Relaxed structures: P63/mmc MoTe2(0001) on F-43m GaSb(110)

10 cells of MoTe2(0001) on 4 of GaSb(110), with [1-100] along [001]; the film is strained by −0.5% and −2.5% in the plane and +1.3% along its normal. The learned potential PET-MAD placed the film on the substrate, for up to three pairs of terminations. DFT then relaxed up to 6 Å on each side of the interface, with the rest of the substrate held and the rest of the film rigid, and the same atoms of each slab alone.

The interface (44 Ga, 40 Mo, 44 Sb and 80 Te atoms), relaxed in r2SCAN+rVV10:
208
Lattice="0 6.1097 0 -17.2809 0 0 0 0 64" pbc="T T F"
Sb -15.126 1.736 6.715
Sb -10.806 1.736 6.715
Sb -6.486 1.736 6.715
Sb -2.166 1.736 6.715
Ga -12.968 0.458 7.495
Ga -8.648 0.458 7.495
Ga -4.328 0.458 7.495
Ga -0.007 0.458 7.495
Ga -15.116 3.026 9.053
Ga -10.796 3.026 9.053
Ga -6.476 3.026 9.053
Ga -2.155 3.026 9.053
Sb -17.278 4.568 9.181
Sb -12.958 4.568 9.181
Sb -8.637 4.568 9.181
Sb -4.317 4.568 9.181
Ga -17.278 0.015 11.324
Ga -12.958 0.015 11.324
Ga -8.637 0.015 11.324
Ga -4.317 0.015 11.324
Sb -15.118 1.552 11.288
Sb -10.797 1.552 11.288
Sb -6.477 1.552 11.288
Sb -2.157 1.552 11.288
Ga -15.121 3.055 13.47
Ga -10.801 3.055 13.47
Ga -6.48 3.055 13.47
Ga -2.16 3.055 13.47
Sb -12.961 4.582 13.47
Sb -8.64 4.582 13.47
Sb -4.32 4.582 13.47
Sb 0 4.582 13.47
Ga -12.961 0 15.63
Ga -8.64 0 15.63
Ga -4.32 0 15.63
Ga 0 0 15.63
Sb -15.121 1.527 15.63
Sb -10.801 1.527 15.63
Sb -6.48 1.527 15.63
Sb -2.16 1.527 15.63
Ga -15.121 3.055 17.79
Ga -10.801 3.055 17.79
Ga -6.48 3.055 17.79
Ga -2.16 3.055 17.79
Sb -12.961 4.582 17.79
Sb -8.64 4.582 17.79
Sb -4.32 4.582 17.79
Sb 0 4.582 17.79
Ga -12.961 0 19.95
Ga -8.64 0 19.95
Ga -4.32 0 19.95
Ga 0 0 19.95
Sb -15.121 1.527 19.95
Sb -10.801 1.527 19.95
Sb -6.48 1.527 19.95
Sb -2.16 1.527 19.95
Ga -15.121 3.055 22.11
Ga -10.801 3.055 22.11
Ga -6.48 3.055 22.11
Ga -2.16 3.055 22.11
Sb -12.961 4.582 22.11
Sb -8.64 4.582 22.11
Sb -4.32 4.582 22.11
Sb 0 4.582 22.11
Ga -12.963 0.007 24.253
Ga -8.643 0.007 24.254
Ga -4.321 0.008 24.255
Ga -0.003 0.009 24.255
Sb -15.123 1.537 24.277
Sb -10.803 1.535 24.277
Sb -6.483 1.536 24.277
Sb -2.162 1.539 24.279
Sb -12.962 4.548 26.399
Sb -8.647 4.547 26.399
Sb -4.326 4.549 26.399
Sb -0.003 4.55 26.4
Ga -15.127 3.013 26.486
Ga -10.806 3.008 26.486
Ga -6.482 3.012 26.485
Ga -2.164 3.015 26.49
Ga -12.959 0.423 28.098
Ga -8.652 0.422 28.098
Ga -4.335 0.427 28.096
Ga 0.001 0.427 28.098
Sb -15.116 1.727 28.818
Sb -10.805 1.737 28.833
Sb -6.497 1.73 28.82
Sb -2.168 1.713 28.811
Te -14.169 0.204 32.225
Te -10.716 0.19 32.235
Te -7.263 0.2 32.229
Te -3.808 0.221 32.219
Te -0.346 0.224 32.217
Te -15.916 3.299 32.237
Te -12.455 3.275 32.212
Te -8.981 3.271 32.209
Te -5.517 3.294 32.233
Te -2.075 3.312 32.25
Mo -12.445 1.248 34.025
Mo -8.988 1.246 34.026
Mo -15.9 1.258 34.026
Mo -5.532 1.255 34.027
Mo -2.076 1.262 34.026
Mo -14.17 4.295 34.046
Mo -10.716 4.275 34.036
Mo -7.262 4.289 34.044
Mo -3.806 4.319 34.06
Mo -0.346 4.322 34.062
Te -14.172 0.223 35.843
Te -10.717 0.208 35.836
Te -7.261 0.219 35.842
Te -3.804 0.242 35.852
Te -0.347 0.245 35.852
Te -15.898 3.275 35.859
Te -12.443 3.262 35.854
Te -8.99 3.26 35.854
Te -5.535 3.273 35.859
Te -2.076 3.282 35.862
Te -15.905 1.235 39.366
Te -12.449 1.235 39.366
Te -8.993 1.235 39.366
Te -5.537 1.235 39.366
Te -2.08 1.235 39.366
Te -14.177 4.29 39.366
Te -10.721 4.29 39.366
Te -7.265 4.29 39.366
Te -3.808 4.29 39.366
Te -0.352 4.29 39.366
Mo -14.177 0.209 41.179
Mo -10.721 0.209 41.179
Mo -7.264 0.209 41.179
Mo -3.808 0.209 41.179
Mo -0.352 0.209 41.179
Mo -15.905 3.264 41.179
Mo -12.449 3.264 41.179
Mo -8.992 3.264 41.179
Mo -5.536 3.264 41.179
Mo -2.08 3.264 41.179
Te -15.905 1.235 42.993
Te -12.449 1.235 42.993
Te -8.992 1.235 42.993
Te -5.536 1.235 42.993
Te -2.08 1.235 42.993
Te -14.177 4.29 42.993
Te -10.72 4.29 42.993
Te -7.264 4.29 42.993
Te -3.808 4.29 42.993
Te -0.352 4.29 42.993
Te -14.178 0.205 46.582
Te -10.722 0.205 46.582
Te -7.266 0.205 46.582
Te -3.809 0.205 46.582
Te -0.353 0.205 46.582
Te -15.906 3.26 46.582
Te -12.45 3.26 46.582
Te -8.994 3.26 46.582
Te -5.537 3.26 46.582
Te -2.081 3.26 46.582
Mo -15.906 1.23 48.396
Mo -12.45 1.23 48.396
Mo -8.994 1.23 48.396
Mo -5.537 1.23 48.396
Mo -2.081 1.23 48.396
Mo -14.178 4.285 48.396
Mo -10.722 4.285 48.396
Mo -7.266 4.285 48.396
Mo -3.809 4.285 48.396
Mo -0.353 4.285 48.396
Te -14.178 0.204 50.21
Te -10.721 0.204 50.21
Te -7.265 0.204 50.21
Te -3.809 0.204 50.21
Te -0.353 0.204 50.21
Te -15.906 3.259 50.21
Te -12.45 3.259 50.21
Te -8.993 3.259 50.21
Te -5.537 3.259 50.21
Te -2.081 3.259 50.21
Te -15.91 1.25 53.708
Te -12.454 1.25 53.708
Te -8.998 1.25 53.708
Te -5.541 1.25 53.708
Te -2.085 1.25 53.708
Te -14.182 4.305 53.708
Te -10.726 4.305 53.708
Te -7.269 4.305 53.708
Te -3.813 4.305 53.708
Te -0.357 4.305 53.708
Mo -14.183 0.222 55.522
Mo -10.726 0.222 55.522
Mo -7.27 0.222 55.522
Mo -3.814 0.222 55.522
Mo -0.358 0.222 55.522
Mo -15.911 3.277 55.522
Mo -12.455 3.277 55.522
Mo -8.998 3.277 55.522
Mo -5.542 3.277 55.522
Mo -2.086 3.277 55.522
Te -15.908 1.25 57.329
Te -12.452 1.25 57.329
Te -8.996 1.25 57.329
Te -5.54 1.25 57.329
Te -2.084 1.25 57.329
Te -14.18 4.304 57.329
Te -10.724 4.304 57.329
Te -7.268 4.304 57.329
Te -3.812 4.304 57.329
Te -0.356 4.304 57.329

The strained slab of P63/mmc MoTe2(0001) alone (40 Mo and 80 Te atoms), relaxed in r2SCAN+rVV10:
120
Lattice="0 6.1097 0 -17.2809 0 0 0 0 38.4" pbc="T T F"
Te -14.17 0.231 6.66
Te -10.715 0.23 6.662
Te -7.258 0.232 6.66
Te -3.801 0.232 6.659
Te -0.345 0.232 6.66
Te -15.898 3.286 6.66
Te -12.443 3.285 6.66
Te -8.986 3.286 6.66
Te -5.529 3.286 6.66
Te -2.073 3.287 6.659
Mo -15.9 1.259 8.467
Mo -12.445 1.258 8.469
Mo -8.988 1.258 8.468
Mo -5.532 1.259 8.467
Mo -2.075 1.259 8.467
Mo -14.173 4.313 8.468
Mo -10.716 4.312 8.469
Mo -7.26 4.314 8.468
Mo -3.803 4.314 8.467
Mo -0.347 4.314 8.467
Te -14.173 0.231 10.281
Te -10.716 0.23 10.281
Te -7.259 0.23 10.281
Te -3.803 0.231 10.28
Te -0.346 0.231 10.281
Te -15.901 3.286 10.281
Te -12.444 3.285 10.282
Te -8.988 3.284 10.282
Te -5.531 3.285 10.281
Te -2.075 3.285 10.28
Te -15.893 1.284 13.778
Te -12.437 1.284 13.778
Te -8.981 1.284 13.778
Te -5.525 1.284 13.778
Te -2.068 1.284 13.778
Te -14.165 4.339 13.778
Te -10.709 4.339 13.778
Te -7.253 4.339 13.778
Te -3.796 4.339 13.778
Te -0.34 4.339 13.778
Mo -14.165 0.258 15.591
Mo -10.709 0.258 15.591
Mo -7.252 0.258 15.591
Mo -3.796 0.258 15.591
Mo -0.34 0.258 15.591
Mo -15.893 3.313 15.591
Mo -12.437 3.313 15.591
Mo -8.98 3.313 15.591
Mo -5.524 3.313 15.591
Mo -2.068 3.313 15.591
Te -15.893 1.284 17.405
Te -12.437 1.284 17.405
Te -8.98 1.284 17.405
Te -5.524 1.284 17.405
Te -2.068 1.284 17.405
Te -14.165 4.339 17.405
Te -10.708 4.339 17.405
Te -7.252 4.339 17.405
Te -3.796 4.339 17.405
Te -0.34 4.339 17.405
Te -14.166 0.254 20.994
Te -10.71 0.254 20.994
Te -7.254 0.254 20.994
Te -3.797 0.254 20.994
Te -0.341 0.254 20.994
Te -15.894 3.309 20.994
Te -12.438 3.309 20.994
Te -8.982 3.309 20.994
Te -5.526 3.309 20.994
Te -2.069 3.309 20.994
Mo -15.894 1.28 22.808
Mo -12.438 1.28 22.808
Mo -8.982 1.28 22.808
Mo -5.526 1.28 22.808
Mo -2.069 1.28 22.808
Mo -14.166 4.335 22.808
Mo -10.71 4.335 22.808
Mo -7.254 4.335 22.808
Mo -3.797 4.335 22.808
Mo -0.341 4.335 22.808
Te -14.166 0.254 24.622
Te -10.709 0.254 24.622
Te -7.253 0.254 24.622
Te -3.797 0.254 24.622
Te -0.341 0.254 24.622
Te -15.894 3.308 24.622
Te -12.438 3.308 24.622
Te -8.981 3.308 24.622
Te -5.525 3.308 24.622
Te -2.069 3.308 24.622
Te -15.898 1.3 28.12
Te -12.442 1.3 28.12
Te -8.986 1.3 28.12
Te -5.529 1.3 28.12
Te -2.073 1.3 28.12
Te -14.17 4.354 28.12
Te -10.714 4.354 28.12
Te -7.258 4.354 28.12
Te -3.801 4.354 28.12
Te -0.345 4.354 28.12
Mo -14.171 0.272 29.934
Mo -10.714 0.272 29.934
Mo -7.258 0.272 29.934
Mo -3.802 0.272 29.934
Mo -0.346 0.272 29.934
Mo -15.899 3.326 29.934
Mo -12.443 3.326 29.934
Mo -8.986 3.326 29.934
Mo -5.53 3.326 29.934
Mo -2.074 3.326 29.934
Te -15.896 1.299 31.741
Te -12.44 1.299 31.741
Te -8.984 1.299 31.741
Te -5.528 1.299 31.741
Te -2.072 1.299 31.741
Te -14.168 4.354 31.741
Te -10.712 4.354 31.741
Te -7.256 4.354 31.741
Te -3.8 4.354 31.741
Te -0.344 4.354 31.741
